Relaxed crystal structures

GeSi3O8 (P-4), relaxed in r2SCAN:
{"group": "P-4", "cell": {"a": 4.93, "c": 7.412}, "sites": [["Ge", "1a", 0, 0, 0], ["Si", "1d", 0.5, 0.5, 0.5], ["Si", "2g", 0, 0.5, 0.2575], ["O", "4h", 0.1234, 0.2587, 0.1344], ["O", "4h", 0.6092, 0.7508, 0.6207]]}

GeSi3O8 (P-4), relaxed in PBE:
{"group": "P-4", "cell": {"a": 5.016, "c": 7.474}, "sites": [["Ge", "1a", 0, 0, 0], ["Si", "1d", 0.5, 0.5, 0.5], ["Si", "2g", 0, 0.5, 0.2577], ["O", "4h", 0.1196, 0.259, 0.1349], ["O", "4h", 0.6039, 0.7508, 0.6205]]}

Th3GeO4 (P-3m1), relaxed in r2SCAN:
{"group": "P-3m1", "cell": {"a": 3.95, "c": 10.653}, "sites": [["Th", "1a", 0, 0, 0], ["Th", "2d", "1/3", "2/3", 0.3095], ["Ge", "1b", 0, 0, 0.5], ["O", "2d", "1/3", "2/3", 0.0803], ["O", "2c", 0, 0, 0.2234]]}

ThGeO4 (P6222), relaxed in r2SCAN:
{"group": "P6_222", "cell": {"a": 7.146, "c": 6.806}, "sites": [["Th", "3c", 0.5, 0, 0], ["Ge", "3d", 0.5, 0, 0.5], ["O", "12k", 0.439, 0.1462, 0.3329]]}

Th2TiGeO8 (I-4m2), relaxed in r2SCAN:
{"group": "I-4m2", "cell": {"a": 7.288, "c": 6.622}, "sites": [["Th", "2a", 0, 0, 0], ["Th", "2c", 0, 0.5, 0.25], ["Ge", "2b", 0, 0, 0.5], ["Ti", "2d", 0, 0.5, 0.75], ["O", "8i", 0, 0.1809, 0.324], ["O", "8i", 0, 0.3167, 0.9351]]}

UGeO4 (I41/amd), relaxed in r2SCAN:
{"group": "I4_1/amd", "origin": 2, "cell": {"a": 7.087, "c": 6.522}, "sites": [["U", "4a", 0, 0.75, 0.125], ["Ge", "4b", 0, 0.25, 0.375], ["O", "16h", 0, 0.0642, 0.197]]}
